Relaxed surfaces of CsCr6Te8 (P-3)

Miller indices refer to the conventional cell with roughly a = 10.8 Å, c = 4.1 Å. A slab's termination, or an adsorbate's site, needn't be the most stable one. Unless it was free, the lattice is the bulk crystal's, which may come from another functional.

A (10-10) slab (12 Cr, 2 Cs and 16 Te atoms, net moment 42 μB), relaxed in r2SCAN with the first 15 atoms held:
30
Lattice="4.0945 0 0 0 10.7554 0 0 0 33.3348" pbc="T T F"
Cr 3.078 4.471 13.233
Te 3.056 7.112 14.167
Cs 0 0 14.532
Te 1.038 3.643 14.896
Cr 1.017 6.284 15.83
Te 1.038 8.618 17.504
Te 3.068 5.378 17.637
Cr 1.017 3.36 17.755
Te 3.056 1.506 17.869
Cr 3.078 9.644 19.053
Cr 1.017 6.489 19.325
Te 1.038 3.872 20.509
Cr 3.078 2.018 20.623
Te 1.026 0 20.741
Te 3.056 7.515 20.874
Te 3.114 10.698 8.152
Te 1.055 3.3 8.266
Te 3.119 6.988 8.587
Cr 1.073 8.82 8.714
Cr 3.104 4.343 9.708
Cr 1.06 1.042 9.826
Cr 3.139 7.441 11.339
Te 3.098 2.124 11.379
Te 1.107 9.297 11.355
Te 1.051 5.405 11.45
Cr 3.602 9.382 22.762
Te 3.304 2.433 23.445
Cr 1.292 0.771 23.478
Cs 1.171 5.599 23.736
Te 1.583 9.139 24.57

A (11-20) slab (24 Cr, 4 Cs and 32 Te atoms, net moment 84 μB), relaxed in r2SCAN:
60
Lattice="8.189 0 0 0 18.6288 0 0 0 27.1354" pbc="T T F"
Te 0.972 6.241 8.134
Te 5.066 6.249 8.129
Cs 0.971 18.424 8.563
Cr 3.026 7.926 9.288
Cr 7.112 7.925 9.285
Cr 3.03 4.812 9.472
Cr 7.104 4.813 9.474
Te 0.975 9.707 9.587
Te 5.072 9.728 9.576
Te 1.012 14.887 9.707
Te 5.114 14.955 9.702
Te 5.07 3.115 10.253
Te 0.976 3.159 10.277
Cr 0.991 12.28 10.387
Cr 5.105 12.328 10.355
Cr 3.073 15.319 11.501
Cr 7.151 15.308 11.508
Te 2.982 6.428 11.642
Te 7.074 6.432 11.641
Te 3.074 18.253 11.804
Te 7.157 18.246 11.852
Te 3.056 12.577 12.072
Te 7.132 12.567 12.092
Cr 0.953 4.817 12.521
Cr 5.049 4.804 12.492
Cr 5.102 1.316 12.612
Cr 1.022 1.289 12.671
Cs 4.104 9.321 13.543
Te 3.051 3.105 13.576
Te 7.143 3.105 13.572
Cs 8.179 9.307 13.593
Te 1.043 15.524 13.559
Te 5.141 15.524 13.563
Cr 3.072 17.34 14.464
Cr 7.181 17.313 14.523
Cr 3.142 13.811 14.614
Cr 7.234 13.825 14.644
Te 5.151 6.061 15.043
Te 1.038 6.052 15.064
Te 1.021 0.376 15.332
Te 5.126 0.383 15.284
Te 1.113 12.2 15.494
Te 5.209 12.196 15.495
Cr 1.021 3.31 15.634
Cr 5.133 3.32 15.627
Cr 3.103 6.349 16.748
Cr 7.178 6.3 16.78
Te 3.118 15.47 16.858
Te 7.214 15.513 16.882
Te 3.082 3.741 17.428
Te 7.17 3.674 17.433
Te 3.12 8.922 17.549
Te 7.211 8.901 17.56
Cr 1.064 13.817 17.664
Cr 5.179 13.816 17.662
Cr 1.068 10.703 17.847
Cr 5.172 10.704 17.851
Cs 3.123 0.205 18.573
Te 3.123 12.388 19.001
Te 7.218 12.38 19.006

A (10-11) slab (18 Cr, 3 Cs and 24 Te atoms, net moment 63 μB), relaxed in r2SCAN:
45
Lattice="10.7554 0 0 -5.3777 10.1746 0 0 0 28.2544" pbc="T T F"
Te 5.383 2.617 8.32
Te 3.84 5.937 8.951
Te 1.481 9.295 9.4
Cs 5.214 9.835 9.441
Cr 6.365 4.791 9.566
Te 8.584 3.231 10.044
Cr 3.548 3.483 10.063
Cr -0.908 8.633 10.314
Te -3.083 6.994 10.538
Cr 6.312 1.592 10.697
Cr 2.109 7.005 10.807
Te 3.532 0.851 11.093
Cr -1.135 5.31 11.512
Te 1.503 4.416 11.65
Te 5.399 4.11 12.117
Te 3.948 7.6 12.693
Te 0.039 7.719 12.685
Cr 6.56 6.469 13.048
Te 7.069 0.9 13.303
Cr 4.43 0.076 13.614
Cr 3.292 5.029 13.709
Te -2.162 4.759 13.967
Cs 0 1.648 14.127
Te -3.215 8.711 14.287
Cr 2.086 8.441 14.545
Cr 6.326 3.22 14.641
Te 3.686 2.396 14.951
Cr -1.182 7.001 15.206
Te 5.338 5.751 15.569
Te 1.429 5.87 15.562
Te -0.021 9.36 16.138
Te 3.875 9.054 16.605
Cr -4.243 8.16 16.743
Te 7.223 2.444 17.162
Cr 3.268 6.465 17.448
Cr 4.443 1.704 17.557
Te -2.295 6.476 17.716
Cr 6.286 4.837 17.941
Te 2.171 0.064 18.211
Cr 1.829 9.987 18.191
Cr -0.988 8.679 18.689
Cs 0.164 3.635 18.813
Te 3.897 4.175 18.855
Te 1.538 7.533 19.304
Te 5.372 0.679 19.934

A (02-21) slab (24 Cr, 4 Cs and 32 Te atoms, net moment 84 μB), relaxed in r2SCAN with the first 22 atoms held:
60
Lattice="10.7554 0 0 5.3777 12.4023 0 0 0 29.3111" pbc="T T F"
Te 7.515 8.152 12.584
Cr 12.773 7.95 12.733
Cs 0 0 12.916
Cr 3.36 4.453 13.1
Te 8.618 4.251 13.249
Cr 9.644 6.77 13.77
Te 7.112 0.412 13.937
Te 10.755 9.393 14.196
Te 14.627 9.211 14.34
Cr 6.284 3.008 14.371
Cr 9.849 12.098 14.537
Te 12.261 5.895 14.568
Te 5.378 5.713 14.712
Te 3.643 2.292 14.971
Cr 6.489 8.336 15.138
Te 7.515 10.855 15.659
Cr 12.773 10.653 15.808
Cs 10.755 2.704 15.991
Cr 3.36 7.156 16.175
Te 8.618 6.954 16.324
Cr 9.644 9.474 16.845
Te 7.112 3.115 17.012
Te 3.71 3.622 8.26
Cr 6.222 3.203 9.21
Cs 5.634 9.04 9.236
Te 7.522 5.502 9.437
Te 8.403 1.682 9.846
Cr 12.886 5.086 9.962
Cr 3.394 1.906 10.314
Cr 9.544 4.151 10.698
Te 12.497 10.118 10.785
Te 10.797 6.708 10.974
Cr 6.445 0.362 11.31
Te 3.913 6.545 11.314
Cr 9.972 9.304 11.486
Te 12.064 3.102 11.564
Te 9.161 11.953 11.688
Te 5.393 3.062 11.788
Cr 6.533 5.63 12.011
Te 10.748 12.042 17.146
Cr 6.294 5.734 17.453
Te 14.564 11.896 17.527
Cr 4.433 2.357 17.629
Te 12.267 8.586 17.614
Te 5.356 8.372 17.653
Te 3.559 4.949 17.977
Cr 6.471 11.116 18.248
Cr 7.272 0.983 18.861
Te 2.181 1.149 18.864
Cr 14.088 9.783 19.329
Te 8.615 9.751 19.379
Cr 9.743 12.207 19.773
Te 7.305 5.88 20.023
Te 5.388 2.34 20.324
Cr 4.774 5.102 20.312
Cr 6.315 8.404 20.258
Te 5.39 10.882 20.743
Te 12.277 11.378 20.665
Cs 10.909 7.149 20.899
Te 3.894 7.529 21.143

A (20-21) slab (24 Cr, 4 Cs and 32 Te atoms, net moment 84 μB), relaxed in r2SCAN with the first 21 atoms held:
60
Lattice="10.7554 0 0 -5.3777 12.4023 0 0 0 29.3111" pbc="T T F"
Te 7.515 6.781 12.54
Cr 2.018 6.607 12.721
Cr 3.36 3.092 13.068
Te 8.618 2.918 13.249
Cr -1.111 5.428 13.758
Te 1.735 11.443 13.893
Te 0 8.045 14.178
Cr 6.284 1.646 14.338
Te 3.872 7.878 14.34
Cs 0 0 14.432
Te 1.506 4.524 14.524
Cr -0.907 10.756 14.526
Te 5.378 4.358 14.686
Te 3.643 0.959 14.971
Cr 6.489 6.974 15.106
Te -3.241 9.484 15.615
Cr 2.018 9.311 15.796
Cr 3.36 5.795 16.143
Te -2.137 5.622 16.324
Cr -1.111 8.131 16.833
Te 7.112 1.744 16.968
Te 3.755 2.464 8.334
Te -0.022 11.561 8.65
Cr 6.309 1.652 9.188
Te 7.552 4.01 9.526
Cr 2.189 3.844 10.009
Te 8.573 0.314 10.055
Cr 3.479 0.408 10.098
Cs 5.314 9.288 10.423
Cr -1.144 2.745 10.771
Te 1.601 8.695 10.756
Te 0.022 5.358 11.019
Cr 0.965 11.338 11.216
Te 3.977 5.287 11.283
Te 1.427 1.709 11.429
Cr -0.883 7.952 11.494
Te 5.372 1.696 11.771
Te -1.706 10.574 11.84
Cr 6.503 4.253 12.026
Te -0.005 10.694 17.144
Cr 6.362 4.383 17.474
Cr 4.437 1.013 17.632
Te 1.463 7.175 17.6
Te 3.839 10.544 17.632
Te 5.355 7.072 17.664
Cs -0.076 2.866 17.995
Te 3.654 3.64 18.01
Cr 6.468 9.745 18.088
Te -3.219 12.156 18.838
Cr 1.901 12.081 18.874
Cr 3.301 8.337 19.248
Te -2.249 8.475 19.421
Cr -0.977 10.896 19.792
Te 7.529 4.439 20.062
Cr 6.443 6.859 20.135
Te 5.39 1.047 20.324
Cr 4.921 3.87 20.357
Te 1.611 10.039 20.678
Te 4.021 6.401 21.203
Cs 0.232 6.547 21.407

A (10-11) slab (18 Cr, 3 Cs and 24 Te atoms, net moment 63 μB), relaxed in r2SCAN:
45
Lattice="10.7554 0 0 -5.3777 10.1746 0 0 0 26.9955" pbc="T T F"
Te 3.877 5.729 8.221
Te -0.032 6.278 8.314
Cs 5.256 10.043 8.813
Te 1.58 9.538 8.878
Cr 6.307 4.964 9.091
Te 8.359 3.212 9.188
Cr -0.821 8.53 9.496
Cr 3.518 3.509 9.653
Cr 2.025 6.89 10.015
Te -3.249 7.179 10.007
Te 3.64 0.843 10.348
Cr 6.353 1.66 10.264
Cr -1.191 5.35 10.591
Te 1.438 4.356 11.126
Te 5.41 4.11 11.526
Te 3.875 7.576 11.996
Te 0.024 7.759 12.048
Cr 6.485 6.518 12.489
Te 7.095 0.892 12.761
Cr 4.419 0.077 12.934
Cr 3.287 5.023 13.107
Te -2.17 4.807 13.176
Cs 0 1.648 13.498
Te -3.208 8.663 13.82
Cr 2.09 8.447 13.889
Cr 6.337 3.218 14.061
Te 3.66 2.404 14.235
Cr -1.107 6.952 14.507
Te 5.354 5.711 14.947
Te 1.503 5.894 15
Te -0.033 9.36 15.47
Te 3.94 9.114 15.87
Cr -4.186 8.12 16.405
Te 7.115 2.452 16.647
Cr 4.403 1.635 16.732
Te -2.129 6.291 16.988
Cr 3.352 6.58 16.98
Cr 1.86 9.961 17.342
Cr 6.198 4.941 17.499
Te 2.397 0.083 17.807
Cr -0.929 8.506 17.905
Te 3.797 3.932 18.117
Cs 0.121 3.427 18.183
Te 5.41 7.192 18.682
Te 1.501 7.741 18.775

A (0001) slab (18 Cr, 3 Cs and 24 Te atoms, net moment 63 μB), relaxed in r2SCAN:
45
Lattice="10.7554 0 0 -5.3777 9.3144 0 0 0 26.6454" pbc="T T F"
Te 3.949 0.478 8.005
Te 8.367 3.181 8.005
Te 3.817 5.655 8.005
Cs 0 0 8.207
Te 0 6.21 8.337
Cr 6.373 1.472 8.614
Cr 3.466 3.059 8.614
Cr 6.294 4.783 8.614
Cr -1.197 4.595 10.126
Cr 1.997 5.981 10.126
Cr -0.8 8.054 10.126
Te 1.37 3.211 10.282
Te -3.282 6.523 10.282
Te 1.912 8.895 10.282
Te 5.378 3.105 10.558
Te 3.705 0.369 12.226
Te 8.584 3.024 12.226
Te 3.844 5.922 12.226
Cr 6.366 1.246 12.34
Cr 3.274 3.179 12.34
Cr 6.494 4.89 12.34
Te 0 6.21 12.297
Cs 0 0 13.323
Te 5.378 3.105 14.348
Cr -1.116 4.425 14.305
Cr 2.104 6.136 14.305
Cr -0.988 8.068 14.305
Te 1.533 3.393 14.419
Te -3.206 6.29 14.419
Te 1.673 8.946 14.419
Te 0 6.21 16.088
Te 3.465 0.419 16.363
Te 8.66 2.791 16.363
Te 4.008 6.104 16.363
Cr 6.178 1.261 16.52
Cr 3.381 3.334 16.52
Cr 6.574 4.72 16.52
Cr -0.916 4.531 18.032
Cr 1.912 6.255 18.032
Cr -0.996 7.842 18.032
Te 5.378 3.105 18.308
Cs 0 0 18.438
Te 1.561 3.659 18.64
Te -2.989 6.133 18.64
Te 1.428 8.837 18.64

A (11-21) slab (24 Cr, 4 Cs and 32 Te atoms, net moment 84 μB), relaxed in r2SCAN with the first 26 atoms held:
60
Lattice="11.5084 0 0 -3.5691 10.941 0 0 0 30.3002" pbc="T T F"
Te 2.495 4.058 12.581
Te -1.941 7.502 12.72
Cs 0 0 12.806
Te 9.88 3.439 12.892
Te 5.445 6.883 13.031
Cr 7.882 5.375 13.219
Te 3.774 0.139 13.274
Te 6.117 3.144 13.622
Cr 2.981 6.319 14.164
Cr 0.248 8.502 14.287
Cr 6.235 0.431 14.582
Cr 3.502 2.615 14.705
Te 0.365 5.79 15.247
Te 2.709 8.794 15.595
Cr 10.109 3.558 15.65
Te 1.038 2.051 15.839
Te 8.111 5.495 15.977
Te 8.424 1.431 16.15
Cs 6.483 8.933 16.063
Te 3.988 4.875 16.288
Cr 6.426 3.368 16.477
Te -1.252 9.073 16.532
Te 4.661 1.136 16.88
Cr 1.524 4.311 17.421
Cr -1.209 6.495 17.545
Cr 1.209 9.364 17.839
Cr 6.328 6.704 8.838
Te 3.161 9.674 8.854
Cs 1.848 2.403 8.968
Te 3.836 5.985 9.292
Cr 1.517 7.629 9.394
Te -0.508 9.457 9.402
Te -0.269 5.617 9.593
Te 7.031 9.081 9.597
Te 5.414 2.133 9.999
Cr -2.28 7.444 10.066
Te 7.64 5.013 10.394
Cr 4.516 8.391 10.826
Cr 1.642 10.514 10.985
Cr 7.707 2.457 11.391
Cr 4.951 4.573 11.435
Te 1.812 7.794 12.119
Cr 0.074 5.606 12.324
Te 4.138 10.813 12.276
Cr 1.953 0.577 18.1
Te -1.063 3.812 18.333
Cr 8.724 1.471 18.829
Te 1.26 6.802 18.81
Te 6.736 3.33 19.345
Te 3.456 10.332 19.457
Te 11.056 0.269 19.559
Cr 5.003 1.18 19.649
Te 2.613 2.884 19.61
Te 8.496 7.17 19.589
Te -0.301 10.063 20.123
Cs 4.68 6.471 20.278
Cr 8.892 4.672 20.377
Cr 0.097 2.744 20.548
Cr -0.596 7.312 20.689
Te -0.547 4.922 22.073
